Relaxed structures from a DFT study of interstitial H in amorphous Ga2O3

They can include metastable forms and reference structures, such as a clean host or a free molecule. Learned potentials proposed many of the starting structures, and made any amorphous part.

A periodic cell (Ga72HO108, charge +1), relaxed in HSE06:
181
Lattice="12.9476 0 0 0 12.9476 0 0 0 12.9476" pbc="T T T"
O 0.208 8.583 0.011
Ga 2.134 1.08 0.086
O 12.144 6.006 0.3
O 2.647 7.052 0.291
Ga 2.067 8.791 0.307
O 5.986 11.596 0.348
O 10.47 0.404 0.364
Ga 12.289 10.193 0.448
Ga 9.159 4.798 0.527
Ga 6.416 5.916 0.501
O 4.271 9.623 0.481
O 0.392 0.91 0.742
Ga 6.224 9.713 0.787
Ga 7.003 2.544 0.905
O 8.181 9.642 0.925
O 0.154 3.599 1.006
O 10.385 3.563 1.079
O 3.686 3.866 1.076
O 7.423 4.436 1.061
Ga 3.316 11.095 1.147
O 5.569 1.448 1.449
Ga 3.548 5.712 1.411
Ga 10.038 1.811 1.469
O 9.419 6.375 1.464
O 6.739 7.452 1.496
Ga 11.213 6.881 1.618
O 10.508 8.613 1.655
O 2.687 1.509 1.818
Ga 8.552 8 1.847
O 1.985 9.956 1.784
Ga 5.647 12.623 1.85
O 8.329 1.922 2.219
O 12.064 10.75 2.215
Ga 0.151 1.913 2.28
Ga 4.213 2.551 2.257
Ga 0.405 4.804 2.356
O 2.105 5.534 2.611
O 4.996 5.98 2.644
O 5.977 9.71 2.626
O 3.973 12.111 2.562
O 11.303 1.55 2.812
Ga 5.387 7.9 2.928
O 12.226 6.189 3.009
O 3.538 8.018 3.033
O 7.002 12.259 3.042
Ga 10.679 9.797 3.085
O 5.771 3.325 3.178
O 0.878 0.427 3.359
Ga 2.764 0.479 3.49
O 0.33 3.33 3.546
Ga 0.059 11.747 3.489
Ga 7.805 0.874 3.587
O 8.258 8.543 3.631
Ga 7.458 10.392 3.592
Ga 2.436 9.395 3.688
O 9.292 10.9 3.689
Ga 6.08 4.996 3.766
O 3.818 1.969 3.995
Ga 2.603 6.66 3.976
O 1.33 7.959 4.25
O 7.716 5.692 4.26
O 11.304 8.569 4.274
O 1.449 10.828 4.295
Ga 10.666 2.013 4.475
O 10.028 3.702 4.478
Ga 12.673 7.186 4.571
O 9.354 0.697 4.661
O 5.738 7.612 4.723
O 11.638 11.913 4.718
H 5.546 10.991 4.802
O 6.895 1.624 5.005
Ga 5.287 2.594 4.982
Ga 7.649 7.451 5.018
O 6.316 10.544 5.182
Ga 0.136 3.546 5.325
Ga 8.993 4.844 5.329
O 3.604 9.783 5.281
Ga 9.792 11.754 5.314
O 2.788 0.035 5.399
O 0.56 5.472 5.423
O 5.601 4.457 5.522
O 3.178 5.862 5.475
O 12.007 1.65 5.82
O 9.368 6.816 5.905
Ga 10.514 8.359 5.949
Ga 2.424 11.194 5.905
Ga 5.21 8.907 6.124
O 1.716 3.122 6.21
O 8.076 12.252 6.222
Ga 8.178 1.14 6.333
O 12.058 7.432 6.344
O 9.951 10.034 6.327
Ga 12.213 12.744 6.277
Ga 2.643 1.534 6.508
Ga 4.687 5.665 6.53
O 7.2 8.41 6.525
O 4.429 2.048 6.603
O 11.879 4.06 6.656
Ga 2.021 4.965 6.677
O 0.686 11.795 6.822
O 9.535 2.179 7.015
O 8.446 4.734 7.111
O 10.601 12.4 7.128
Ga 12.315 5.815 7.182
Ga 6.781 11.379 7.153
O 4.758 7.347 7.292
Ga 11.248 2.603 7.519
O 7.186 1.934 7.712
O 3.577 4.75 7.731
O 5.538 10.046 7.672
O 2.951 11.05 7.742
Ga 9.259 6.293 7.853
Ga 5.474 1.483 7.982
Ga 9.951 10.908 7.986
O 5.573 12.587 7.996
O 0.957 5.648 8.098
O 1.879 0.957 8.154
Ga 7.701 8.921 8.171
Ga 8.502 3.214 8.283
O 9.436 8.172 8.301
O 10.978 5.941 8.413
O 8.124 10.704 8.397
Ga 1.581 12.066 8.433
Ga 4.47 11.267 8.787
O 12.148 1.699 8.871
O 10.228 3.445 9.137
Ga 5.124 7.165 9.079
Ga 3.663 3.886 9.317
O 5.583 5.419 9.337
O 4.501 2.228 9.38
O 6.729 8.018 9.426
O 10.935 10.213 9.401
O 1.762 3.443 9.51
Ga 0.943 1.799 9.58
O 8.735 5.913 9.611
O 7.472 3.419 9.85
O 0.671 11.317 9.815
Ga 0.882 5.046 9.859
Ga 10.35 8.501 9.911
O 3.234 12.367 10.021
Ga 10.709 1.915 10.163
Ga 7.158 5.161 10.226
Ga 10.561 5.267 10.156
O 8.963 1.224 10.318
O 4.106 7.747 10.526
O 5.239 10.75 10.462
Ga 4.143 0.891 10.679
O 11.387 7.284 10.693
Ga 11.914 11.218 10.678
O 12.303 4.732 10.779
O 5.992 0.543 10.851
O 1.396 6.477 10.943
O 11.119 12.869 10.857
Ga 7.238 2.027 11.03
O 3.491 4.664 10.98
Ga 7.358 7.902 11.142
O 8.94 8.771 11.112
O 1.02 0.852 11.164
Ga 1.842 11.536 11.313
Ga 3.233 6.447 11.55
Ga 4.393 9.395 11.489
Ga 6.415 11.813 11.485
O 2.503 9.751 11.638
O 11.596 2.345 11.718
O 8.27 11.634 11.678
O 7.276 6.193 11.8
Ga 9.304 0.253 11.883
O 9.995 4.757 11.854
Ga 12.783 7.043 11.852
O 3.428 1.953 11.974
O 6.22 8.973 12.039
O 6.062 3.142 12.161
O 10.892 10.307 12.182
Ga 12.249 0.648 12.254
Ga 4.312 3.624 12.306
O 0.131 11.463 12.276
Ga 9.107 10.118 12.369
O 8.038 1.554 12.638
Ga 11.74 4.021 12.613
O 4.73 5.794 12.829
O 2.805 12.275 12.784

A periodic cell (Ga72HO108, charge +1), relaxed in r2SCAN:
181
Lattice="12.9476 0 0 0 12.9476 0 0 0 12.9476" pbc="T T T"
O 4.722 6.048 0.017
Ga 2.115 1.098 0.07
Ga 1.874 8.798 0.223
O 10.482 0.411 0.311
O 12.158 5.952 0.301
O 2.527 7.088 0.332
Ga 12.235 10.227 0.431
O 6.032 11.646 0.4
Ga 9.139 4.793 0.48
Ga 6.434 5.899 0.535
O 4.274 9.706 0.577
O 0.384 0.841 0.719
Ga 7.002 2.515 0.892
O 0.141 3.533 0.894
Ga 6.252 9.799 0.874
O 10.371 3.551 1.031
O 8.176 9.617 0.967
O 3.8 3.944 1.105
O 7.42 4.402 1.08
Ga 3.2 11.135 1.147
Ga 10.034 1.796 1.445
O 9.412 6.38 1.402
O 5.537 1.454 1.451
Ga 3.56 5.803 1.494
Ga 11.19 6.905 1.548
O 6.774 7.338 1.663
O 10.481 8.626 1.665
O 1.853 9.967 1.708
O 2.638 1.591 1.81
H 3.84 8.816 1.805
Ga 8.547 7.985 1.935
Ga 5.615 12.631 1.923
Ga 0.169 1.879 2.237
O 8.322 1.878 2.197
Ga 0.306 4.786 2.202
O 12.005 10.803 2.185
Ga 4.208 2.585 2.284
O 2.043 5.444 2.54
O 3.898 12.133 2.553
O 3.705 8.347 2.68
O 6.049 9.699 2.71
O 11.317 1.514 2.765
O 4.847 6.038 2.895
O 12.188 6.199 2.952
Ga 5.503 7.874 3.051
Ga 10.624 9.849 3.065
O 5.764 3.337 3.208
O 6.92 12.269 3.168
O 0.878 0.411 3.347
Ga 2.753 0.496 3.488
O 0.311 3.329 3.459
Ga 0.041 11.736 3.474
Ga 7.81 0.869 3.609
O 8.303 8.506 3.74
Ga 2.408 9.331 3.668
O 9.251 10.935 3.686
Ga 6.07 4.998 3.828
Ga 7.401 10.395 3.812
O 3.804 1.981 4.016
O 1.408 7.827 4.081
Ga 2.159 6.145 4.201
O 11.397 8.687 4.248
O 7.725 5.675 4.261
O 1.403 10.758 4.273
Ga 10.703 2.008 4.431
O 10.115 3.714 4.407
Ga 12.636 7.266 4.448
O 9.387 0.716 4.641
O 11.645 11.932 4.723
O 5.772 7.661 4.872
O 6.941 1.689 5.021
Ga 5.303 2.597 5.01
Ga 7.698 7.387 5.117
Ga 0.173 3.538 5.249
O 0.701 5.439 5.211
Ga 9.084 4.847 5.289
O 3.497 9.704 5.272
Ga 9.796 11.771 5.309
O 2.773 0.015 5.38
O 6.558 10.216 5.468
O 5.615 4.452 5.585
O 3.193 5.807 5.59
O 12.042 1.67 5.802
O 9.57 6.758 5.751
Ga 10.575 8.35 5.902
Ga 2.383 11.182 5.881
Ga 5.068 9.009 6.086
O 1.726 3.096 6.197
O 8.099 12.285 6.178
Ga 8.212 1.157 6.34
O 12.174 7.435 6.266
O 9.935 9.996 6.27
Ga 12.214 12.746 6.301
Ga 2.673 1.508 6.502
O 4.455 2.01 6.614
O 11.946 4.133 6.583
Ga 4.743 5.702 6.585
Ga 2.065 4.864 6.807
O 0.706 11.79 6.826
O 9.577 2.206 6.99
O 8.468 4.729 7.047
O 7.453 7.496 6.964
Ga 6.793 11.304 7.014
O 10.605 12.351 7.139
Ga 12.225 5.871 7.224
O 4.684 7.383 7.34
Ga 11.288 2.672 7.466
O 7.22 1.912 7.741
O 5.582 9.883 7.746
O 3.009 11.033 7.709
O 3.633 4.737 7.795
Ga 9.019 6.445 7.76
O 5.596 12.509 7.944
Ga 5.511 1.421 7.986
Ga 9.924 10.812 7.958
O 0.907 5.626 8.067
O 1.927 0.958 8.152
Ga 8.52 3.261 8.241
Ga 7.567 8.88 8.194
O 10.827 6.019 8.331
O 9.428 8.293 8.34
O 8.08 10.656 8.315
Ga 1.649 12.064 8.426
O 12.194 1.743 8.811
Ga 4.528 11.202 8.795
O 10.256 3.481 9.099
Ga 5.077 7.19 9.119
O 4.559 2.235 9.389
Ga 3.86 3.974 9.411
O 5.51 5.404 9.429
O 10.937 10.22 9.408
O 1.842 3.465 9.517
Ga 0.985 1.831 9.556
O 8.658 5.958 9.569
O 6.656 8.036 9.55
O 7.483 3.442 9.823
O 0.697 11.315 9.783
Ga 0.911 5.023 9.853
Ga 10.302 8.525 9.936
O 3.257 12.345 9.995
Ga 10.72 1.91 10.086
Ga 10.496 5.326 10.078
O 8.968 1.231 10.274
Ga 7.147 5.168 10.252
O 5.254 10.726 10.519
O 4.066 7.758 10.58
Ga 11.922 11.23 10.636
Ga 4.15 0.885 10.652
O 12.286 4.81 10.741
O 11.309 7.254 10.682
O 6 0.541 10.831
O 11.136 12.89 10.793
O 1.405 6.476 10.923
Ga 7.251 2.035 10.986
O 1.042 0.858 11.138
O 3.512 4.676 11.1
Ga 7.335 7.904 11.232
O 8.916 8.767 11.175
Ga 1.843 11.558 11.287
Ga 6.416 11.834 11.519
O 11.622 2.35 11.635
Ga 3.219 6.466 11.633
Ga 4.398 9.379 11.563
O 2.505 9.769 11.66
O 8.265 11.632 11.672
Ga 9.31 0.25 11.834
O 9.968 4.749 11.792
Ga 12.732 6.949 11.785
O 7.296 6.169 11.85
O 3.435 1.933 11.969
O 6.073 3.164 12.136
Ga 12.245 0.657 12.213
O 6.176 8.918 12.183
O 10.849 10.376 12.178
O 0.131 11.447 12.236
Ga 4.309 3.552 12.345
Ga 9.085 10.124 12.414
Ga 11.699 4 12.536
O 8.034 1.548 12.603
O 2.806 12.306 12.753
O 0.055 8.561 12.888

A periodic cell (Ga72HO108, charge +1), relaxed in HSE06:
181
Lattice="12.9476 0 0 0 12.9476 0 0 0 12.9476" pbc="T T T"
O 4.723 5.999 0.018
Ga 2.125 1.095 0.078
Ga 1.886 8.795 0.226
O 10.487 0.431 0.305
O 12.14 5.971 0.287
O 2.56 7.094 0.333
Ga 12.246 10.228 0.424
O 6.042 11.653 0.396
Ga 9.141 4.796 0.475
Ga 6.44 5.9 0.519
O 4.286 9.718 0.573
O 0.387 0.877 0.703
Ga 7.006 2.511 0.883
O 0.121 3.554 0.91
O 8.182 9.603 0.949
Ga 6.262 9.81 0.864
O 10.362 3.55 1.016
O 7.421 4.398 1.05
O 3.789 3.929 1.115
Ga 3.204 11.134 1.142
Ga 10.03 1.803 1.443
O 9.406 6.374 1.41
O 5.556 1.457 1.479
Ga 3.563 5.788 1.499
Ga 11.182 6.893 1.554
O 6.771 7.325 1.661
O 10.475 8.61 1.679
O 1.866 9.963 1.705
O 2.656 1.577 1.812
H 3.849 8.848 1.814
Ga 8.542 7.982 1.935
Ga 5.621 12.629 1.924
Ga 0.154 1.873 2.24
O 8.321 1.873 2.192
Ga 0.315 4.777 2.231
O 12.01 10.788 2.182
Ga 4.216 2.578 2.292
O 3.905 12.133 2.542
O 2.045 5.449 2.551
O 3.721 8.382 2.685
O 6.074 9.697 2.696
O 11.307 1.531 2.768
O 4.826 6.055 2.91
O 12.199 6.198 2.951
Ga 5.509 7.883 3.046
Ga 10.626 9.842 3.061
O 5.742 3.359 3.229
O 6.929 12.269 3.164
O 0.881 0.39 3.316
Ga 2.755 0.492 3.48
O 0.318 3.313 3.47
Ga 0.043 11.722 3.473
Ga 7.81 0.87 3.607
O 8.3 8.5 3.737
Ga 2.415 9.326 3.681
O 9.255 10.92 3.695
Ga 7.403 10.397 3.814
Ga 6.036 5.015 3.858
O 3.813 1.964 4.016
O 1.423 7.817 4.091
Ga 2.167 6.134 4.216
O 11.406 8.686 4.244
O 7.701 5.674 4.28
O 1.401 10.747 4.277
Ga 10.692 2.009 4.436
O 10.103 3.71 4.43
Ga 12.645 7.274 4.438
O 9.383 0.714 4.639
O 11.647 11.933 4.715
O 5.778 7.682 4.865
O 6.939 1.686 5.016
Ga 5.302 2.594 5.014
Ga 7.693 7.391 5.115
O 0.713 5.419 5.217
Ga 0.18 3.52 5.259
Ga 9.069 4.853 5.289
O 3.492 9.707 5.283
Ga 9.798 11.768 5.311
O 2.752 0.014 5.374
O 6.555 10.226 5.463
O 5.596 4.452 5.606
O 3.191 5.802 5.61
O 9.567 6.759 5.746
O 12.034 1.666 5.799
Ga 10.58 8.341 5.89
Ga 2.378 11.184 5.884
Ga 5.068 9.015 6.086
O 1.729 3.085 6.204
O 12.172 7.416 6.248
O 8.102 12.287 6.18
Ga 8.205 1.157 6.339
O 9.955 9.987 6.269
Ga 12.212 12.741 6.292
Ga 2.672 1.497 6.506
O 4.453 1.992 6.612
O 11.958 4.121 6.588
Ga 4.727 5.685 6.625
Ga 2.053 4.858 6.807
O 0.704 11.793 6.826
O 9.568 2.2 6.996
O 8.469 4.73 7.047
O 7.468 7.505 6.959
Ga 6.796 11.302 7.012
O 10.608 12.337 7.126
Ga 12.222 5.863 7.218
O 4.693 7.38 7.343
Ga 11.275 2.673 7.465
O 7.213 1.917 7.735
O 5.578 9.892 7.738
O 3.008 11.046 7.71
O 3.61 4.727 7.814
Ga 9.024 6.445 7.756
O 5.603 12.508 7.946
Ga 5.509 1.416 7.986
Ga 9.931 10.804 7.951
O 0.898 5.62 8.068
O 1.913 0.953 8.153
Ga 8.512 3.262 8.24
Ga 7.582 8.877 8.193
O 10.827 6.015 8.322
O 9.435 8.292 8.343
O 8.088 10.649 8.296
Ga 1.643 12.06 8.428
O 12.18 1.754 8.812
Ga 4.531 11.206 8.792
O 10.245 3.484 9.093
Ga 5.083 7.201 9.122
O 4.543 2.22 9.383
Ga 3.808 3.939 9.416
O 5.517 5.422 9.407
O 10.937 10.23 9.411
O 1.822 3.464 9.533
O 6.658 8.055 9.547
Ga 0.969 1.826 9.552
O 8.661 5.96 9.56
O 7.48 3.446 9.827
O 0.698 11.313 9.786
Ga 0.899 5.031 9.855
Ga 10.309 8.534 9.934
O 3.259 12.344 10.001
Ga 10.715 1.928 10.089
Ga 10.495 5.332 10.073
Ga 7.142 5.179 10.228
O 8.974 1.24 10.282
O 5.255 10.732 10.52
O 4.073 7.756 10.588
Ga 11.925 11.24 10.639
Ga 4.15 0.881 10.658
O 12.278 4.817 10.736
O 11.328 7.267 10.66
O 6 0.542 10.83
O 11.14 12.895 10.801
O 1.405 6.467 10.937
Ga 7.25 2.037 10.988
O 1.032 0.86 11.128
O 3.524 4.67 11.094
Ga 7.338 7.914 11.225
O 8.921 8.769 11.17
Ga 1.844 11.552 11.287
Ga 6.421 11.839 11.515
O 11.621 2.368 11.629
Ga 3.226 6.459 11.632
Ga 4.403 9.384 11.564
O 2.514 9.77 11.668
O 8.27 11.637 11.677
Ga 9.316 0.255 11.834
O 9.97 4.768 11.792
O 7.281 6.179 11.829
Ga 12.729 6.962 11.783
O 3.432 1.932 11.969
O 6.06 3.139 12.145
Ga 12.25 0.682 12.2
O 6.179 8.921 12.181
O 10.855 10.375 12.181
O 0.135 11.445 12.233
Ga 4.306 3.554 12.354
Ga 9.092 10.125 12.406
Ga 11.696 4.016 12.538
O 8.033 1.546 12.598
O 2.795 12.303 12.755
O 0.071 8.567 12.883

A periodic cell (Ga72HO108, charge +1), relaxed in r2SCAN:
181
Lattice="12.9476 0 0 0 12.9476 0 0 0 12.9476" pbc="T T T"
O 0.197 8.584 0.01
Ga 2.128 1.109 0.056
O 10.483 0.404 0.345
O 12.136 5.998 0.254
O 2.642 7.069 0.26
Ga 2.056 8.809 0.284
Ga 12.287 10.212 0.439
O 6 11.627 0.391
Ga 9.165 4.785 0.48
Ga 6.467 5.878 0.482
O 4.26 9.665 0.513
O 0.397 0.891 0.726
Ga 6.215 9.765 0.835
Ga 7.011 2.515 0.9
O 0.184 3.603 0.944
O 8.147 9.57 0.95
O 10.407 3.564 1.039
O 3.666 3.872 1.062
O 7.447 4.398 1.065
Ga 3.299 11.143 1.116
Ga 3.533 5.716 1.37
O 9.413 6.365 1.431
O 5.566 1.433 1.468
Ga 10.052 1.813 1.454
Ga 11.202 6.896 1.561
O 10.485 8.614 1.648
O 6.716 7.289 1.672
O 2.681 1.529 1.802
O 1.945 9.999 1.758
Ga 8.527 7.959 1.923
Ga 5.641 12.613 1.934
Ga 0.175 1.919 2.247
O 8.34 1.9 2.205
O 12.045 10.772 2.198
Ga 4.217 2.564 2.252
Ga 0.417 4.802 2.304
O 2.068 5.638 2.566
O 3.931 12.103 2.58
O 6 9.71 2.679
O 11.333 1.539 2.779
O 4.718 6 2.924
O 12.254 6.206 2.937
Ga 5.426 7.928 2.997
O 3.556 8.139 3.01
Ga 10.677 9.79 3.081
O 6.966 12.243 3.149
O 5.761 3.366 3.155
O 0.878 0.441 3.35
Ga 2.757 0.501 3.485
O 0.372 3.334 3.503
Ga 0.034 11.774 3.463
Ga 7.819 0.866 3.595
Ga 2.506 9.529 3.606
O 8.279 8.495 3.711
O 9.284 10.888 3.672
Ga 6.063 5.011 3.814
Ga 7.417 10.366 3.78
Ga 2.918 6.59 3.887
O 3.821 1.985 3.992
O 11.446 8.577 4.22
O 7.719 5.665 4.257
O 1.406 10.822 4.293
Ga 10.695 2.006 4.446
O 10.145 3.727 4.41
O 1.442 7.948 4.445
Ga 12.678 7.053 4.544
O 9.388 0.707 4.625
O 11.648 11.922 4.72
O 5.763 7.659 4.818
O 6.93 1.696 4.992
Ga 5.291 2.608 4.991
Ga 7.683 7.382 5.095
Ga 0.117 3.541 5.29
Ga 9.093 4.846 5.29
O 0.553 5.451 5.34
O 3.503 9.778 5.296
Ga 9.794 11.759 5.287
O 2.762 0.064 5.39
H 1.619 8.136 5.383
O 6.572 10.2 5.439
O 5.549 4.472 5.548
O 3.158 5.971 5.54
O 9.583 6.746 5.738
O 12.03 1.651 5.812
Ga 10.608 8.342 5.873
Ga 2.381 11.247 5.912
Ga 5.086 9.022 6.064
O 8.083 12.28 6.138
O 1.712 3.145 6.181
O 9.956 9.986 6.248
Ga 8.186 1.149 6.326
O 12.185 7.472 6.336
Ga 12.211 12.736 6.3
Ga 2.645 1.567 6.502
O 4.44 2.04 6.601
Ga 4.695 5.711 6.587
O 11.889 4.077 6.651
Ga 1.987 4.986 6.66
O 7.465 7.511 6.938
O 0.704 11.797 6.85
O 9.546 2.195 6.973
O 8.456 4.728 7.04
Ga 6.791 11.302 6.993
O 10.593 12.349 7.122
Ga 12.219 5.841 7.211
O 4.68 7.423 7.293
Ga 11.25 2.616 7.501
O 7.197 1.914 7.721
O 3.538 4.765 7.727
Ga 9.037 6.443 7.748
O 5.581 9.909 7.721
O 2.999 11.049 7.726
Ga 9.944 10.804 7.94
O 5.594 12.519 7.918
Ga 5.487 1.425 7.967
O 0.905 5.67 8.062
O 1.901 0.985 8.151
Ga 8.493 3.254 8.23
Ga 7.613 8.889 8.166
O 10.826 6.004 8.336
O 9.453 8.294 8.33
O 8.096 10.667 8.284
Ga 1.652 12.09 8.455
O 12.152 1.7 8.849
Ga 4.536 11.217 8.783
O 10.216 3.454 9.11
Ga 5.114 7.226 9.063
Ga 3.688 3.903 9.308
O 5.546 5.448 9.288
O 4.514 2.226 9.358
O 10.941 10.237 9.408
O 1.775 3.464 9.509
O 6.675 8.089 9.521
Ga 0.942 1.822 9.568
O 8.662 5.967 9.555
O 7.461 3.438 9.818
Ga 0.859 5.052 9.819
O 0.691 11.324 9.798
Ga 10.339 8.525 9.922
O 3.252 12.354 9.991
Ga 10.7 1.923 10.138
Ga 10.493 5.293 10.067
Ga 7.125 5.182 10.182
O 8.958 1.22 10.299
O 4.084 7.766 10.524
O 5.273 10.74 10.5
Ga 4.146 0.893 10.654
O 12.26 4.745 10.7
O 11.397 7.296 10.656
Ga 11.921 11.235 10.653
O 5.998 0.545 10.823
O 11.123 12.884 10.835
O 1.387 6.474 10.915
Ga 7.253 2.038 10.998
O 3.527 4.682 10.988
O 1.034 0.863 11.149
Ga 7.366 7.903 11.19
O 8.952 8.755 11.169
Ga 1.848 11.543 11.297
Ga 3.212 6.46 11.517
Ga 4.412 9.384 11.517
Ga 6.426 11.841 11.517
O 2.512 9.762 11.633
O 11.614 2.355 11.683
O 8.273 11.613 11.707
O 9.974 4.758 11.792
O 7.296 6.169 11.8
Ga 12.775 7.056 11.818
Ga 9.31 0.239 11.864
O 3.435 1.964 11.95
O 6.182 8.883 12.148
Ga 12.244 0.656 12.239
O 6.072 3.142 12.155
O 10.884 10.335 12.193
Ga 4.322 3.614 12.298
O 0.141 11.468 12.258
Ga 9.111 10.096 12.428
Ga 11.739 4.04 12.549
O 8.031 1.532 12.617
O 2.821 12.31 12.746
O 4.76 5.829 12.884

A periodic cell (Ga72HO108, charge +1), relaxed in HSE06:
181
Lattice="12.9476 0 0 0 12.9476 0 0 0 12.9476" pbc="T T T"
O 0.209 8.587 0.011
Ga 2.133 1.103 0.062
O 12.122 6.015 0.249
O 10.485 0.427 0.337
O 2.668 7.071 0.258
Ga 2.064 8.803 0.285
Ga 12.293 10.21 0.435
O 6.01 11.635 0.389
Ga 9.163 4.79 0.479
Ga 6.466 5.88 0.467
O 4.276 9.677 0.505
O 0.397 0.926 0.71
Ga 6.227 9.776 0.828
Ga 7.014 2.51 0.889
O 8.154 9.561 0.939
O 0.165 3.622 0.959
O 10.395 3.563 1.024
O 7.443 4.396 1.034
O 3.669 3.865 1.066
Ga 3.305 11.139 1.112
Ga 3.535 5.708 1.376
O 9.408 6.359 1.442
O 5.582 1.439 1.494
Ga 10.046 1.82 1.454
Ga 11.196 6.884 1.573
O 6.711 7.284 1.663
O 10.48 8.599 1.663
O 2.696 1.522 1.797
O 1.97 9.984 1.762
Ga 8.523 7.956 1.923
Ga 5.647 12.614 1.933
Ga 0.16 1.92 2.248
O 8.336 1.894 2.2
O 12.051 10.756 2.197
Ga 4.224 2.562 2.259
Ga 0.428 4.798 2.325
O 2.078 5.639 2.577
O 3.937 12.106 2.566
O 6.016 9.707 2.668
O 11.324 1.556 2.781
O 4.718 6.001 2.932
O 12.262 6.203 2.941
Ga 5.434 7.933 2.995
O 3.566 8.134 3.03
Ga 10.68 9.78 3.081
O 6.973 12.244 3.144
O 5.743 3.38 3.184
O 0.881 0.421 3.314
Ga 2.757 0.5 3.474
O 0.375 3.325 3.511
Ga 0.036 11.761 3.463
Ga 7.815 0.867 3.594
Ga 2.507 9.517 3.615
O 8.273 8.489 3.708
O 9.288 10.871 3.683
Ga 7.417 10.365 3.781
Ga 6.042 5.019 3.85
Ga 2.943 6.579 3.901
O 3.822 1.973 3.99
O 11.454 8.57 4.22
O 7.702 5.665 4.278
O 1.4 10.806 4.294
Ga 10.685 2.005 4.449
O 10.133 3.721 4.434
Ga 12.692 7.051 4.544
O 1.456 7.935 4.459
O 9.382 0.707 4.624
O 11.647 11.929 4.711
O 5.771 7.674 4.813
O 6.923 1.688 4.99
Ga 5.286 2.603 4.993
Ga 7.679 7.387 5.096
Ga 0.122 3.534 5.297
Ga 9.085 4.854 5.293
O 0.557 5.441 5.345
O 3.499 9.784 5.297
Ga 9.793 11.757 5.289
O 2.736 0.063 5.38
H 1.631 8.123 5.392
O 6.57 10.205 5.436
O 5.535 4.47 5.577
O 3.168 5.959 5.557
O 9.586 6.747 5.739
O 12.02 1.649 5.81
Ga 10.617 8.335 5.868
Ga 2.372 11.248 5.909
Ga 5.083 9.026 6.062
O 8.084 12.282 6.141
O 1.713 3.139 6.185
Ga 8.175 1.148 6.326
O 12.187 7.458 6.327
O 9.979 9.98 6.25
Ga 12.206 12.734 6.29
Ga 2.636 1.557 6.5
O 4.431 2.019 6.596
Ga 4.689 5.693 6.642
O 11.9 4.069 6.656
Ga 1.985 4.982 6.658
O 0.698 11.802 6.848
O 7.485 7.522 6.937
O 9.534 2.187 6.983
O 8.464 4.73 7.043
Ga 6.791 11.298 6.99
O 10.595 12.34 7.109
Ga 12.221 5.835 7.209
O 4.681 7.429 7.289
Ga 11.233 2.618 7.495
O 7.184 1.921 7.715
Ga 9.051 6.442 7.745
O 5.568 9.922 7.71
O 2.995 11.065 7.721
O 3.517 4.746 7.751
Ga 9.954 10.802 7.935
O 5.599 12.518 7.921
Ga 5.481 1.42 7.962
O 0.902 5.661 8.064
O 1.88 0.982 8.15
Ga 8.482 3.255 8.229
Ga 7.649 8.886 8.164
O 10.832 5.998 8.333
O 9.474 8.294 8.334
O 8.107 10.661 8.264
Ga 1.644 12.085 8.454
O 12.129 1.707 8.846
Ga 4.535 11.22 8.776
O 10.203 3.459 9.106
Ga 5.132 7.265 9.056
O 5.592 5.503 9.221
O 4.488 2.203 9.348
Ga 3.613 3.846 9.311
O 10.939 10.252 9.414
O 1.734 3.456 9.538
O 6.685 8.135 9.52
Ga 0.913 1.808 9.565
O 8.676 5.978 9.552
O 7.455 3.448 9.821
Ga 0.842 5.064 9.822
O 0.69 11.322 9.799
Ga 10.353 8.536 9.926
O 3.247 12.349 9.995
Ga 10.689 1.939 10.137
Ga 10.488 5.29 10.062
Ga 7.128 5.202 10.151
O 8.959 1.229 10.305
O 4.098 7.766 10.53
O 5.266 10.75 10.5
O 11.433 7.323 10.637
Ga 4.143 0.881 10.658
O 12.249 4.761 10.703
Ga 11.923 11.245 10.66
O 5.995 0.546 10.825
O 11.124 12.889 10.844
O 1.397 6.458 10.931
Ga 7.248 2.042 10.998
O 3.567 4.677 10.964
O 1.017 0.859 11.141
Ga 7.371 7.916 11.184
O 8.964 8.751 11.172
Ga 1.846 11.534 11.297
Ga 3.229 6.451 11.513
Ga 4.42 9.389 11.518
Ga 6.429 11.844 11.513
O 2.522 9.761 11.644
O 11.611 2.375 11.671
O 8.276 11.617 11.711
O 9.975 4.781 11.795
O 7.271 6.181 11.775
Ga 12.779 7.063 11.821
Ga 9.311 0.244 11.863
O 3.424 1.96 11.942
O 6.193 8.899 12.142
Ga 12.243 0.683 12.229
O 6.059 3.115 12.162
O 10.886 10.339 12.2
Ga 4.319 3.608 12.3
O 0.145 11.459 12.255
Ga 9.114 10.098 12.423
O 8.029 1.531 12.61
Ga 11.731 4.055 12.552
O 2.809 12.304 12.748
O 4.756 5.803 12.887
